Relaxed point defects in Bi2S3 (Pnma)

Each is one defect in a periodic cell, named by the atoms that it adds and removes. Nearby atoms may have rearranged, and its site needn't be the most stable one. Unless it was free, the lattice is the bulk crystal's, which may come from another functional.

One interstitial Cl atom (Bi24ClS36, charge +5), relaxed in r2SCAN+rVV10:
61
Lattice="0 0 11.0762 11.3613 0 0 0 11.9616 0" pbc="T T T"
Bi 7.525 3.032 0.346
Bi 7.559 6.983 0.424
Bi 7.506 10.925 0.357
S 1.352 3.016 0.542
S 1.351 10.919 0.543
S 1.36 6.973 0.594
S 4.984 6.959 1.345
S 5.071 3.015 1.403
S 5.072 10.961 1.441
Bi 0.157 0.999 1.878
Bi 0.072 5.002 1.877
Bi 0.061 8.959 1.866
S 8.078 1.004 2.146
S 8.009 4.997 2.169
S 8.009 8.94 2.179
S 2.457 1.005 3.346
Bi 5.786 1.037 3.355
S 2.385 4.979 3.387
S 2.383 8.965 3.374
Bi 5.693 5.001 3.756
Bi 5.697 8.995 3.776
S 10.725 2.966 4.048
S 10.722 11 4.043
S 10.769 6.978 4.08
S 6.994 2.988 4.888
S 6.999 6.993 4.91
S 6.949 11.052 4.907
Bi 1.76 3.064 5.038
Bi 1.766 10.891 5.016
Bi 1.75 6.975 5.23
Bi 9.207 1.01 5.637
Bi 9.5 5.032 5.828
Bi 9.506 8.953 5.837
S 4.328 4.914 6.246
S 4.586 0.914 6.279
S 4.333 9.002 6.255
Cl 0.181 1.001 6.886
S 0.515 8.993 6.95
S 0.507 4.977 6.953
Bi 5.527 6.961 7.45
Bi 5.94 3.1 7.542
S 3.036 0.991 7.625
S 8.818 2.98 7.583
S 8.883 6.988 7.631
Bi 5.946 10.807 7.583
S 8.826 10.988 7.589
S 3.204 2.715 8.756
S 3.162 11.246 8.783
S 3.217 6.986 8.949
Bi 11.174 6.987 9.017
Bi 11.096 10.951 9.25
Bi 11.092 3.029 9.252
S 6.193 4.943 9.636
S 6.221 0.978 9.689
S 6.182 8.98 9.694
S 9.884 5.018 10.443
S 9.88 8.972 10.436
S 9.864 1.021 10.488
Bi 3.842 5.129 10.805
Bi 3.824 8.801 10.841
Bi 3.939 0.993 11.014

One interstitial Cl atom (Bi24ClS36, atomic moments summing to 0.7 μB), loosely relaxed in r2SCAN+rVV10:
61
Lattice="0 0 11.0762 11.3613 0 0 0 11.9616 0" pbc="T T T"
Bi 7.633 2.987 0.112
Bi 7.495 6.963 0.275
Bi 7.495 10.915 0.278
S 1.331 7.019 0.623
S 1.338 10.985 0.638
S 1.34 3.019 0.714
S 5.305 2.955 1.168
S 5.126 6.917 1.411
S 5.126 10.969 1.429
Bi 11.3 1.035 1.806
Bi 11.347 5.043 1.924
Bi 0.079 9.004 1.936
S 8.229 0.992 2.003
S 8.16 4.921 2.019
S 8.115 8.939 2.08
S 2.123 0.864 3.431
S 2.204 5.173 3.392
S 2.365 9.008 3.398
Bi 5.914 4.945 3.536
Bi 6.034 0.936 3.596
Bi 5.85 8.938 3.577
Cl 4.026 2.835 3.817
S 10.613 3.046 4.047
S 10.679 7.058 4.154
S 10.749 10.963 4.188
S 7.168 2.993 4.921
S 7.084 6.967 4.884
S 7.161 10.839 4.924
Bi 1.594 3.091 5.146
Bi 1.745 7.048 5.162
Bi 1.792 10.908 5.274
Bi 9.493 9.039 5.91
Bi 9.51 1.027 5.965
Bi 9.453 5.044 5.952
S 4.361 0.804 6.106
S 4.292 5.004 6.112
S 4.274 8.926 6.096
S 0.562 1.043 6.984
S 0.521 5.024 6.967
S 0.522 8.999 7.025
Bi 5.463 2.938 7.353
Bi 5.495 6.948 7.417
Bi 5.55 10.869 7.441
S 8.964 3.022 7.736
S 8.906 7.012 7.723
S 8.948 11.022 7.739
S 3.209 2.955 8.898
S 3.226 6.974 8.934
S 3.252 10.911 8.928
Bi 11.312 3.05 9.116
Bi 11.285 10.969 9.144
Bi 11.237 7.04 9.167
S 6.257 0.947 9.535
S 6.253 4.971 9.528
S 6.22 8.922 9.682
S 10.002 1.046 10.351
S 9.988 5.039 10.386
S 9.949 9.033 10.436
Bi 3.91 0.982 10.692
Bi 3.905 4.932 10.69
Bi 3.822 8.939 10.729

One interstitial Cl atom (Bi24ClS36, charge +2, atomic moments summing to 0.7 μB), loosely relaxed in r2SCAN+rVV10:
61
Lattice="0 0 11.0762 11.3613 0 0 0 11.9616 0" pbc="T T T"
Bi 7.473 2.968 0.415
Bi 7.565 6.973 0.398
Bi 7.531 10.939 0.426
Cl 1.378 3.012 0.741
S 1.356 6.96 0.707
S 1.323 10.957 0.715
S 5.101 2.995 1.545
S 5.165 6.981 1.536
S 5.153 10.892 1.581
Bi 0.083 8.957 1.959
Bi 0.052 0.89 2.142
Bi 0.04 5.088 2.147
S 8.088 0.992 2.238
S 8.137 4.961 2.213
S 8.116 8.976 2.221
S 2.377 1.019 3.457
S 2.376 4.985 3.46
S 2.377 8.974 3.469
Bi 5.794 0.98 3.635
Bi 5.835 5.033 3.625
Bi 5.834 8.986 3.75
S 10.718 3.006 4.143
S 10.766 6.953 4.134
S 10.753 10.999 4.104
S 7.016 3.003 4.975
S 7.076 7.008 4.995
S 6.992 10.991 5.029
Bi 1.732 2.999 5.238
Bi 1.809 7.001 5.246
Bi 1.779 10.943 5.239
Bi 9.38 0.968 5.872
Bi 9.44 5.044 5.905
Bi 9.443 8.983 6.045
S 4.332 5.058 6.149
S 4.245 1.037 6.308
S 4.261 8.974 6.267
S 0.371 1.012 6.937
S 0.433 4.992 6.989
S 0.524 8.994 6.98
Bi 5.627 3.061 7.365
Bi 5.541 7.022 7.56
Bi 5.473 10.978 7.622
S 8.79 2.989 7.673
S 8.91 6.997 7.76
S 8.877 10.98 7.75
S 3.014 3.783 8.652
S 2.574 1.857 8.911
Bi 11.003 2.986 9.076
S 3.258 6.998 9.062
S 3.222 10.848 9.123
Bi 11.229 6.963 9.241
Bi 11.186 11.014 9.213
S 6.138 1.029 9.749
S 6.255 5.003 9.75
S 6.229 8.97 9.767
S 9.931 1.016 10.532
S 9.953 5.022 10.526
S 9.955 8.998 10.491
Bi 3.938 5.131 10.943
Bi 3.83 8.911 10.869
Bi 3.874 0.775 11.031

One interstitial Cl atom (Bi24ClS36, charge +4, atomic moments summing to 0.7 μB), loosely relaxed in r2SCAN+rVV10:
61
Lattice="0 0 11.0762 11.3613 0 0 0 11.9616 0" pbc="T T T"
Bi 7.519 3.05 0.407
Bi 7.581 10.969 0.393
Bi 7.61 7.023 0.501
Cl 1.421 2.949 0.644
S 1.349 6.959 0.693
S 1.351 10.923 0.69
S 5.126 3.019 1.507
S 5.134 6.979 1.528
S 5.128 10.981 1.518
Bi 0.072 8.954 1.931
Bi 0.137 0.882 2.109
Bi 0.042 5.069 2.125
S 8.085 1.017 2.219
S 8.149 4.998 2.245
S 8.046 9.034 2.253
S 2.395 4.969 3.429
S 2.443 1.001 3.471
Bi 5.812 1.033 3.493
S 2.376 8.963 3.472
Bi 5.809 5.046 3.694
Bi 5.73 9.034 3.856
S 10.698 2.983 4.108
S 10.775 6.915 4.112
S 10.733 11.012 4.085
S 6.969 3.002 5.016
S 7.052 7.064 4.99
S 6.82 11.104 5.083
Bi 1.704 3.018 5.162
Bi 1.812 6.995 5.238
Bi 1.739 10.906 5.23
Bi 9.347 0.935 5.834
Bi 9.475 5.045 5.897
Bi 9.437 8.94 6.013
S 4.355 5.073 6.161
S 4.258 8.986 6.319
S 4.04 1.16 6.732
S 0.33 0.988 6.949
S 0.46 4.97 7.016
S 0.509 8.967 6.96
Bi 5.806 3.237 7.502
Bi 5.535 7.024 7.556
S 8.783 2.99 7.668
S 8.905 6.982 7.742
S 8.84 10.945 7.722
Bi 5.571 10.857 7.829
S 2.839 1.677 8.32
S 3.087 3.628 8.645
Bi 10.972 3.002 9.1
S 3.245 6.955 9.069
S 3.24 10.823 9.138
Bi 11.22 6.963 9.211
Bi 11.138 11.005 9.197
S 6.169 1.043 9.748
S 6.243 5.016 9.751
S 6.209 8.986 9.781
S 9.942 5.017 10.52
S 9.927 8.981 10.502
S 9.915 0.988 10.554
Bi 3.771 8.865 10.873
Bi 3.917 0.759 11.047
Bi 3.942 5.154 11.039

One interstitial O atom (Bi24OS36, charge +2), loosely relaxed in r2SCAN+rVV10:
61
Lattice="0 0 11.0762 11.3613 0 0 0 11.9616 0" pbc="T T T"
Bi 7.325 3.006 0.262
Bi 7.525 7.005 0.275
Bi 7.38 10.857 0.287
S 1.372 2.977 0.585
S 1.395 6.964 0.626
S 1.381 10.952 0.603
S 5.084 6.95 1.333
S 4.975 3.016 1.407
S 5.004 10.925 1.409
Bi 0.21 0.993 1.924
O 7.354 1.021 1.947
Bi 0.174 4.963 1.975
S 8.099 5.07 2.019
Bi 0.152 8.963 1.961
S 8.066 8.937 2.093
S 8.46 1.798 2.901
S 2.447 4.985 3.434
Bi 5.842 5.056 3.352
S 2.409 8.976 3.433
Bi 5.393 0.835 3.462
S 2.411 0.998 3.455
Bi 5.785 8.95 3.576
S 10.81 6.972 4.12
S 10.792 10.964 4.105
S 10.874 3.023 4.152
S 7.298 2.736 4.34
S 6.977 11.01 4.74
S 7.082 6.989 4.842
Bi 1.828 6.994 5.198
Bi 1.86 3.015 5.281
Bi 1.772 10.936 5.267
Bi 9.549 0.957 5.907
Bi 9.566 5 5.913
Bi 9.516 8.955 5.878
S 4.324 1.002 6.105
S 4.521 4.861 6.075
S 4.327 8.901 6.145
S 0.556 0.997 7.004
S 0.558 4.969 7.02
S 0.53 8.995 6.983
Bi 5.641 6.908 7.299
Bi 5.569 10.946 7.351
Bi 5.505 2.928 7.634
S 8.816 2.989 7.634
S 8.934 6.985 7.665
S 8.857 10.954 7.65
S 3.293 6.944 8.837
S 3.221 10.958 8.82
S 3.205 2.976 8.883
Bi 11.043 2.98 9.184
Bi 11.212 6.984 9.179
Bi 11.109 10.995 9.184
S 6.177 0.959 9.65
S 6.218 4.872 9.663
S 6.247 9.066 9.661
S 9.83 1.004 10.55
S 9.928 5.033 10.462
S 9.928 8.986 10.465
Bi 3.739 0.937 10.635
Bi 3.759 8.929 10.572
Bi 3.766 5.002 10.713

One interstitial O atom (Bi24OS36, charge +4), loosely relaxed in r2SCAN+rVV10:
61
Lattice="0 0 11.0762 11.3613 0 0 0 11.9616 0" pbc="T T T"
Bi 7.491 2.972 0.232
Bi 7.62 7.006 0.175
Bi 7.549 10.934 0.273
S 0.646 2.347 0.443
S 1.433 10.811 0.759
S 1.672 6.538 1.197
S 5.277 6.998 1.347
S 5.168 2.983 1.433
S 5.203 10.949 1.381
S 8.19 0.985 2.042
Bi 10.936 4.694 2
S 8.166 4.984 2.039
S 8.24 8.978 2.047
Bi 0.124 8.848 2.108
Bi 11.322 0.597 2.348
S 2.634 5.672 2.815
O 1.799 4.322 3.053
S 2.355 0.894 3.388
S 2.453 9.038 3.441
Bi 5.95 1.017 3.533
Bi 5.99 8.972 3.53
Bi 5.898 4.996 3.601
S 10.656 2.837 4.095
S 10.82 6.82 4.068
S 10.833 10.736 4.298
S 7.08 3.021 4.913
S 7.132 6.97 4.943
S 7.153 10.979 4.927
Bi 1.724 2.872 5.092
Bi 1.849 7.127 5.189
Bi 1.948 10.948 5.302
Bi 9.411 5.008 5.86
S 4.163 4.967 5.974
S 4.273 0.948 6.074
Bi 9.463 0.932 6.055
S 4.313 8.967 6.099
Bi 9.449 9.038 6.12
S 0.524 5.013 6.808
S 0.621 1.082 6.896
S 0.586 8.951 7.009
Bi 5.377 2.98 7.39
Bi 5.42 6.937 7.383
Bi 5.561 10.963 7.392
S 8.923 2.996 7.701
S 8.976 6.922 7.761
S 9.053 11.009 7.913
Bi 11.343 3.228 8.755
S 3.249 10.958 8.94
S 3.156 3.003 8.956
S 3.189 6.964 8.964
Bi 11.3 6.97 8.992
Bi 0.233 10.885 9.364
S 6.307 4.975 9.548
S 6.293 8.949 9.542
S 6.22 1.015 9.566
S 10.091 5.05 10.409
S 10.473 1.301 10.536
S 10.226 8.888 10.487
Bi 3.865 0.986 10.701
Bi 3.976 5.011 10.673
Bi 3.956 8.967 10.722

One interstitial O atom (Bi24OS36, charge -1, atomic moments summing to 0.7 μB), relaxed in r2SCAN+rVV10:
61
Lattice="0 0 11.0762 11.3613 0 0 0 11.9616 0" pbc="T T T"
Bi 7.442 10.92 0.348
Bi 7.439 7.006 0.37
S 1.476 2.958 0.641
Bi 7.824 2.998 0.591
S 1.41 7.032 0.576
S 1.397 10.899 0.598
O 9.918 2.997 1.369
S 5.174 2.991 1.517
S 5.059 7.002 1.459
S 5.072 10.943 1.451
Bi 11.116 1.203 1.742
Bi 11.169 4.758 1.725
Bi 0.112 8.956 1.798
S 8.078 0.835 2.193
S 8.063 5.137 2.216
S 8.101 8.966 2.155
S 2.493 1.008 3.376
S 2.489 4.988 3.383
S 2.414 8.975 3.366
Bi 5.729 1.024 3.668
Bi 5.711 4.998 3.666
Bi 5.82 8.996 3.691
S 10.788 6.957 4.124
S 10.789 10.998 4.119
S 10.881 2.994 4.179
S 7.054 3.012 4.894
S 7.031 7.003 4.953
S 7.041 10.983 4.967
Bi 1.93 3.004 5.115
Bi 1.832 6.971 5.108
Bi 1.835 10.983 5.095
Bi 9.56 8.981 5.819
Bi 9.582 0.976 5.885
Bi 9.578 5.025 5.877
S 4.315 0.991 6.206
S 4.319 4.942 6.223
S 4.267 8.947 6.196
S 0.589 8.977 6.92
S 0.592 1.009 7.015
S 0.593 4.976 7.005
Bi 5.567 2.968 7.548
Bi 5.525 6.97 7.551
S 8.98 7.005 7.649
Bi 5.51 10.937 7.557
S 8.963 2.998 7.678
S 8.979 10.946 7.653
S 3.276 2.988 8.973
S 3.234 6.946 8.96
S 3.221 11 8.97
Bi 11.235 2.983 9.076
Bi 11.283 7.038 9.104
Bi 11.284 10.901 9.108
S 6.26 0.971 9.654
S 6.259 4.991 9.654
S 6.174 8.965 9.655
S 9.973 0.903 10.335
S 9.979 5.093 10.345
S 9.932 8.98 10.422
Bi 3.911 1.023 10.796
Bi 3.906 4.964 10.782
Bi 3.714 8.972 10.776

One interstitial O atom (Bi24OS36, charge +1, atomic moments summing to 0.7 μB), loosely relaxed in r2SCAN+rVV10:
61
Lattice="0 0 11.0762 11.3613 0 0 0 11.9616 0" pbc="T T T"
Bi 7.499 7.056 0.322
Bi 7.371 10.941 0.309
Bi 7.48 3.135 0.389
S 1.38 2.965 0.572
S 1.377 6.939 0.605
S 1.378 10.894 0.575
S 5.082 3.01 1.447
S 5.076 7.005 1.362
S 5.004 10.939 1.397
O 7.418 0.797 1.936
Bi 0.172 0.959 1.858
Bi 0.155 4.944 1.921
Bi 0.137 8.932 1.911
S 8.081 5.128 2.11
S 8.079 8.996 2.114
S 8.674 1.637 2.618
S 2.416 0.975 3.426
S 2.426 4.952 3.405
S 2.399 8.947 3.408
Bi 5.776 5.011 3.529
Bi 5.517 0.937 3.602
Bi 5.797 8.986 3.589
S 10.819 2.992 4.109
S 10.795 6.948 4.1
S 10.793 10.943 4.088
S 7.042 2.902 4.654
S 7.01 11.031 4.807
S 7.051 7.003 4.878
Bi 1.827 2.961 5.224
Bi 1.818 6.952 5.172
Bi 1.787 10.93 5.215
Bi 9.507 0.962 5.797
Bi 9.517 4.981 5.871
Bi 9.508 8.949 5.858
S 4.278 1.005 6.139
S 4.367 4.95 6.139
S 4.3 8.935 6.159
S 0.524 0.981 6.946
S 0.524 4.946 6.974
S 0.528 8.951 6.957
Bi 5.565 6.966 7.374
Bi 5.536 2.969 7.541
Bi 5.536 10.963 7.458
S 8.85 2.966 7.613
S 8.917 6.966 7.646
S 8.873 10.951 7.616
S 3.25 3.005 8.886
S 3.285 6.944 8.901
S 3.22 10.983 8.868
Bi 11.085 2.965 9.112
Bi 11.18 6.969 9.129
Bi 11.125 10.962 9.117
S 6.212 0.993 9.606
S 6.228 9.057 9.644
S 6.274 4.906 9.68
S 9.918 4.982 10.44
S 9.922 8.961 10.427
S 9.876 0.964 10.482
Bi 3.817 0.985 10.654
Bi 3.838 4.983 10.725
Bi 3.786 8.956 10.67

One interstitial O atom (Bi24OS36, charge +3, atomic moments summing to 0.7 μB), loosely relaxed in r2SCAN+rVV10:
61
Lattice="0 0 11.0762 11.3613 0 0 0 11.9616 0" pbc="T T T"
Bi 7.328 3.083 0.079
Bi 7.394 10.804 0.248
Bi 7.559 7.008 0.292
S 1.394 2.982 0.581
S 1.393 6.963 0.614
S 1.392 10.937 0.595
S 5.029 2.996 1.35
S 5.114 6.918 1.358
S 5.029 10.956 1.416
Bi 0.231 0.984 1.902
Bi 0.18 4.962 1.975
S 8.102 4.977 2.009
Bi 0.141 8.955 1.958
O 7.44 1.108 2.07
S 8.073 8.935 2.1
S 8.38 1.901 3.045
Bi 5.793 5.087 3.301
S 2.459 4.987 3.422
S 2.403 8.976 3.424
Bi 5.289 0.84 3.492
S 2.421 0.994 3.454
Bi 5.768 8.963 3.572
S 10.806 6.972 4.113
S 10.78 10.972 4.09
S 10.9 3.02 4.152
S 7.228 2.757 4.467
S 6.943 11.031 4.736
S 7.065 6.975 4.799
Bi 1.83 6.998 5.192
Bi 1.87 3.053 5.287
Bi 1.762 10.92 5.255
Bi 9.575 4.997 5.914
Bi 9.515 8.944 5.869
Bi 9.592 0.93 5.986
S 4.284 0.969 6.124
S 4.49 4.866 6.061
S 4.316 8.899 6.129
S 0.586 0.997 7.043
S 0.569 4.963 7.018
S 0.53 8.987 6.964
Bi 5.634 6.907 7.256
Bi 5.58 10.936 7.34
Bi 5.471 2.927 7.613
S 8.828 2.984 7.65
S 8.927 6.98 7.651
S 8.857 10.937 7.667
S 3.304 6.953 8.849
S 3.233 10.932 8.827
S 3.2 2.978 8.886
Bi 11.077 2.976 9.188
Bi 11.212 6.983 9.175
Bi 11.13 10.984 9.196
S 6.182 0.942 9.617
S 6.194 4.92 9.618
S 6.258 9.034 9.686
S 9.931 5.03 10.456
S 9.923 8.973 10.466
Bi 3.758 0.934 10.644
S 9.85 1.001 10.554
Bi 3.739 8.94 10.571
Bi 3.74 4.991 10.718

One interstitial O atom (Bi48OS72, charge -2), relaxed in r2SCAN+rVV10:
121
Lattice="-11.3613 0 11.0762 11.3613 0 11.0762 0 11.9616 11.0762" pbc="T T T"
Bi 0.109 0.999 1.924
S 2.396 0.979 3.398
S -0.589 2.991 4.101
Bi 1.795 2.993 5.168
Bi -1.861 0.963 5.902
S 4.276 1.003 6.144
S 0.536 1.012 6.976
S 0.535 4.973 6.976
S -2.469 2.993 7.684
S 3.23 2.991 8.897
Bi -0.16 2.986 9.068
Bi -0.114 7.075 9.121
S -5.125 0.963 9.64
S 6.201 1.011 9.638
S -1.404 0.892 10.337
S -1.403 5.089 10.337
S -1.443 8.999 10.424
Bi 3.808 1.003 10.719
Bi 3.81 4.971 10.716
Bi -7.478 1.013 10.758
Bi 7.469 2.99 11.443
Bi -3.928 7.041 11.393
Bi -3.505 2.991 11.637
S 1.44 2.991 11.65
S 1.371 7.066 11.622
S 1.35 10.977 11.698
O -1.44 2.996 12.441
S 5.076 2.989 12.493
S 5.066 6.947 12.491
S -6.193 2.993 12.563
Bi -0.196 1.219 12.811
Bi -0.188 4.77 12.805
Bi 0.119 8.934 12.937
S -3.311 0.828 13.239
S 8.059 1.003 13.227
S 8.057 4.974 13.225
S -3.312 5.151 13.244
S -3.301 9.003 13.208
S 2.447 1.015 14.424
S 2.448 4.959 14.424
S 2.403 8.962 14.449
S -8.964 5.005 14.476
Bi -5.629 1.011 14.659
Bi 5.737 1.005 14.72
Bi -5.627 4.985 14.66
Bi 5.735 4.984 14.718
Bi -5.579 8.989 14.704
Bi 5.783 8.964 14.702
S -0.59 6.965 15.172
S -0.597 10.98 15.203
S -0.486 2.989 15.252
S -4.328 2.991 15.909
S 7.019 2.993 15.995
S -4.343 7.006 15.983
S 7.017 6.966 15.986
S -4.346 10.979 15.991
Bi 1.947 2.989 16.172
Bi 1.821 6.895 16.173
Bi -9.56 7.033 16.249
Bi 1.8 10.914 16.247
Bi -1.811 1.003 16.938
Bi -1.809 4.979 16.937
Bi -1.847 8.933 16.927
Bi 9.501 5.022 16.976
S -7.083 4.974 17.222
S -7.105 8.961 17.249
S 4.257 8.973 17.25
S 4.301 1 17.297
S 4.303 4.976 17.296
S 0.539 8.937 18.012
S 0.552 0.987 18.057
S 0.555 4.995 18.052
Bi -5.844 2.985 18.54
Bi -5.847 6.986 18.525
Bi 5.514 10.947 18.521
Bi 5.554 2.984 18.605
Bi 5.518 6.966 18.611
Bi -5.851 10.965 18.616
S -2.456 2.993 18.729
S -2.458 6.96 18.732
S 8.908 7.013 18.729
S -2.453 10.932 18.732
S 3.259 2.993 20.047
S -8.14 6.953 19.981
S 3.216 6.968 20.035
S -8.146 10.974 20.042
S 3.217 10.992 19.978
Bi -0.175 2.987 20.193
Bi -0.17 6.941 20.184
Bi -0.113 10.861 20.199
S -5.158 4.965 20.714
S 6.235 5.017 20.717
S -5.183 8.926 20.715
S 6.179 9.014 20.715
S -1.421 1.008 21.51
S -1.418 4.974 21.511
S -1.441 8.94 21.497
Bi 3.882 4.97 21.836
Bi -7.608 8.924 21.804
Bi 3.755 9.012 21.791
Bi -3.899 6.949 22.514
Bi -3.921 10.9 22.463
Bi 7.459 10.992 22.516
S 1.368 10.888 22.702
S 1.347 2.995 22.784
S 1.353 6.972 22.775
S 5.054 7.023 23.572
S -6.298 10.918 23.566
S 5.063 10.994 23.569
Bi 0.119 9.02 24.013
Bi 0.112 4.996 24.077
S -3.299 8.936 24.282
S 2.401 8.981 25.526
S -0.598 6.968 26.282
S -0.591 10.978 26.251
S -4.343 10.942 27.058
Bi 1.821 11.049 27.25
Bi -1.849 9.014 28.001
S 0.536 9.008 29.091
S -2.46 10.986 29.808
Bi -0.173 10.993 31.261

One interstitial O atom (Bi48OS72), relaxed in r2SCAN+rVV10:
121
Lattice="-11.3613 0 11.0762 11.3613 0 11.0762 0 11.9616 11.0762" pbc="T T T"
Bi -0.04 0.924 2.13
S 2.358 1.017 3.405
S -0.631 2.998 4.201
Bi 1.797 3 5.196
Bi -1.861 1.001 5.986
S 4.276 0.996 6.167
S 0.547 0.991 7.01
S 0.549 5.006 7.007
S -2.443 3.007 7.747
S 3.235 2.998 8.958
Bi -0.114 2.998 9.189
Bi -0.134 6.997 9.173
S -5.065 0.991 9.629
S -5.066 5.004 9.628
S 6.234 1.015 9.662
S -1.363 1.008 10.479
S -1.364 4.999 10.478
S -1.38 8.992 10.474
Bi -7.5 1.006 10.708
Bi 3.85 1.011 10.746
Bi 3.852 4.982 10.744
Bi -3.842 2.999 11.409
Bi 7.521 2.999 11.429
Bi -3.848 6.978 11.427
S 1.382 3.006 11.744
S 1.388 6.987 11.736
S 1.354 10.987 11.767
S -6.231 2.997 12.486
S 5.136 2.997 12.526
S 5.122 6.985 12.52
Bi 0.138 1.013 13.045
Bi 0.138 5.001 13.045
Bi 0.146 8.974 13.032
S -3.257 1.005 13.217
S 8.107 1 13.229
S -3.256 4.99 13.218
S 8.108 4.994 13.228
S -3.251 8.981 13.223
S 2.434 1.006 14.501
S -9.008 4.977 14.482
S 2.43 4.995 14.507
S 2.427 8.985 14.506
Bi -5.547 1.008 14.669
Bi 5.822 1 14.71
Bi -5.548 4.997 14.669
Bi 5.819 5.005 14.709
Bi -5.525 8.976 14.694
Bi 5.836 8.99 14.693
S -0.566 3.004 15.21
S -0.566 6.987 15.223
S -0.588 10.949 15.265
S -4.331 3.001 15.966
S 7.078 3.002 15.99
S -4.295 6.972 15.997
S 7.064 6.991 16.011
S -4.295 10.967 16.011
Bi 1.826 2.998 16.289
Bi -9.528 6.994 16.298
Bi 1.823 6.989 16.287
Bi 1.834 10.966 16.3
Bi -1.864 1.015 16.989
Bi -1.862 4.993 16.991
Bi 9.501 5.011 17.06
Bi -1.846 8.944 17.056
S -7.085 4.994 17.245
S 4.318 1.01 17.266
S 4.317 4.979 17.266
S -7.069 8.96 17.256
S 4.294 8.991 17.256
S 0.544 0.993 18.047
S 0.546 5.005 18.046
S 0.563 8.983 18.08
Bi -5.841 2.992 18.54
Bi 5.619 2.993 18.546
Bi -5.841 6.973 18.558
Bi 5.526 6.984 18.57
Bi -5.835 10.961 18.568
Bi 5.522 10.975 18.557
S -2.549 3.003 18.738
S -2.436 6.954 18.815
S 8.914 7.02 18.813
S -2.445 10.952 18.818
S 3.318 3 19.982
S -8.119 6.976 20.038
S 3.221 7 20.02
S -8.138 10.959 20.02
S 3.24 10.983 20.036
Bi -0.167 2.994 20.136
Bi -0.118 6.951 20.301
Bi -0.131 10.962 20.257
S -5.124 4.979 20.737
S -5.136 8.967 20.745
S 6.225 8.988 20.743
S -1.329 1.054 21.583
S -1.328 4.941 21.586
S -1.377 8.966 21.551
Bi 3.859 4.988 21.787
Bi -7.53 8.983 21.817
Bi 3.832 8.973 21.814
S 1.659 3 22.229
Bi -3.856 6.993 22.513
Bi -3.844 10.978 22.501
Bi 7.505 10.966 22.514
S 1.352 6.97 22.844
S 1.387 10.98 22.814
O 0.673 3.003 23.562
S 5.12 6.994 23.579
S -6.237 10.963 23.577
S 5.122 10.972 23.598
Bi 0.144 8.996 24.106
Bi -0.044 5.078 24.276
S -3.249 8.975 24.3
S 2.425 8.974 25.582
S -0.587 7.016 26.338
S -0.566 10.976 26.296
S -4.296 10.99 27.073
Bi 1.824 10.978 27.358
Bi -1.842 9.025 28.119
S 0.563 8.987 29.146
S -2.433 11.012 29.885
Bi -0.121 11.002 31.376

One interstitial Ni atom (Bi24NiS36, charge +2, atomic moments summing to 1.7 μB), loosely relaxed in r2SCAN+rVV10:
61
Lattice="0 0 11.0762 11.3613 0 0 0 11.9616 0" pbc="T T T"
Bi 7.457 2.979 0.144
Bi 7.527 7.056 0.227
Bi 7.538 10.864 0.246
S 1.434 2.979 0.57
S 1.441 6.987 0.585
S 1.445 10.929 0.585
S 5.119 2.996 1.339
S 5.176 6.957 1.38
S 5.182 11.004 1.398
Bi 0.209 0.969 1.849
Bi 0.201 5.002 1.847
Bi 0.162 8.967 1.93
S 8.135 1.143 2.147
S 8.13 4.852 2.138
S 8.141 8.961 2.082
Ni 8.754 3.005 3.25
S 2.464 1.016 3.381
S 2.456 4.967 3.376
S 2.446 8.97 3.37
Bi 5.755 0.981 3.521
Bi 5.754 5.041 3.524
Bi 5.841 8.991 3.565
S 10.826 2.996 4.062
S 10.814 6.972 4.079
S 10.818 10.977 4.076
S 7.107 3.024 4.757
S 7.069 6.983 4.833
S 7.072 11.002 4.829
Bi 1.836 6.977 5.149
Bi 1.839 10.95 5.149
Bi 1.932 2.985 5.175
Bi 9.575 8.983 5.848
Bi 9.551 0.945 5.968
Bi 9.553 5.056 5.967
S 4.347 1.008 6.119
S 4.358 4.932 6.113
S 4.329 8.956 6.107
S 0.6 1.012 6.947
S 0.59 8.98 6.921
S 0.601 4.988 6.953
Bi 5.569 6.948 7.346
Bi 5.571 10.961 7.346
Bi 5.527 2.969 7.564
S 8.926 2.998 7.673
S 8.95 7.023 7.674
S 8.953 10.942 7.673
S 3.274 2.992 8.907
S 3.298 7.015 8.889
S 3.302 10.942 8.889
Bi 11.219 3.004 9.118
Bi 11.265 6.998 9.123
Bi 11.269 10.978 9.124
S 6.26 0.972 9.599
S 6.255 5.004 9.59
S 6.34 8.979 9.683
S 10 1.006 10.422
S 9.998 5.028 10.417
S 9.998 9.002 10.427
Bi 3.862 0.975 10.705
Bi 3.862 5.008 10.703
Bi 3.84 8.972 10.67

One interstitial Ni atom (Bi24NiS36, charge +4), loosely relaxed in r2SCAN+rVV10:
61
Lattice="0 0 11.0762 11.3613 0 0 0 11.9616 0" pbc="T T T"
Bi 7.554 3.047 0.138
Bi 7.534 10.92 0.185
Bi 7.533 7.017 0.276
S 1.333 6.918 0.754
S 1.529 11.004 0.78
S 5.25 3.008 1.331
S 5.195 10.998 1.342
S 1.855 3.136 1.379
S 5.177 6.997 1.406
Ni 1.921 0.984 1.526
Bi 11.131 5.061 1.913
S 8.044 1.005 2.016
S 8.205 4.992 2.046
Bi 0.079 8.96 1.98
S 8.182 8.993 2.052
Bi 10.727 0.967 2.271
S 2.542 4.297 2.963
S 2.403 8.985 3.4
S 2.685 0.917 3.481
Bi 5.9 4.99 3.545
Bi 5.912 9 3.528
Bi 5.8 1.019 3.652
S 10.745 2.924 4.13
S 10.768 6.956 4.071
S 10.773 10.988 4.158
S 7.061 3.01 4.943
S 7.076 7.014 4.905
S 7.089 11.005 4.919
Bi 1.806 2.921 5.248
Bi 1.883 10.896 5.183
Bi 1.751 7.136 5.276
Bi 9.436 0.956 6.003
S 4.174 4.989 5.974
Bi 9.437 5.045 5.967
Bi 9.436 8.903 5.985
S 4.218 0.966 6.105
S 4.247 8.968 6.08
S 0.541 4.97 6.896
S 0.599 8.897 6.877
S 0.53 1.003 6.982
Bi 5.388 3.038 7.387
Bi 5.416 6.959 7.38
Bi 5.489 10.926 7.435
S 8.95 3.017 7.739
S 8.992 6.965 7.768
S 9.028 10.904 7.768
Bi 11.292 3.014 8.93
S 3.182 7.005 8.942
S 3.23 10.987 8.937
S 3.14 3.03 8.971
Bi 11.318 11.059 9.214
Bi 0.043 7.002 9.251
S 6.347 1.025 9.475
S 6.253 4.993 9.534
S 6.244 8.964 9.553
S 10.079 4.992 10.442
S 10.133 1.08 10.486
S 10.117 9.025 10.46
Bi 4.005 1.018 10.629
Bi 3.908 5.03 10.704
Bi 3.88 9.028 10.735
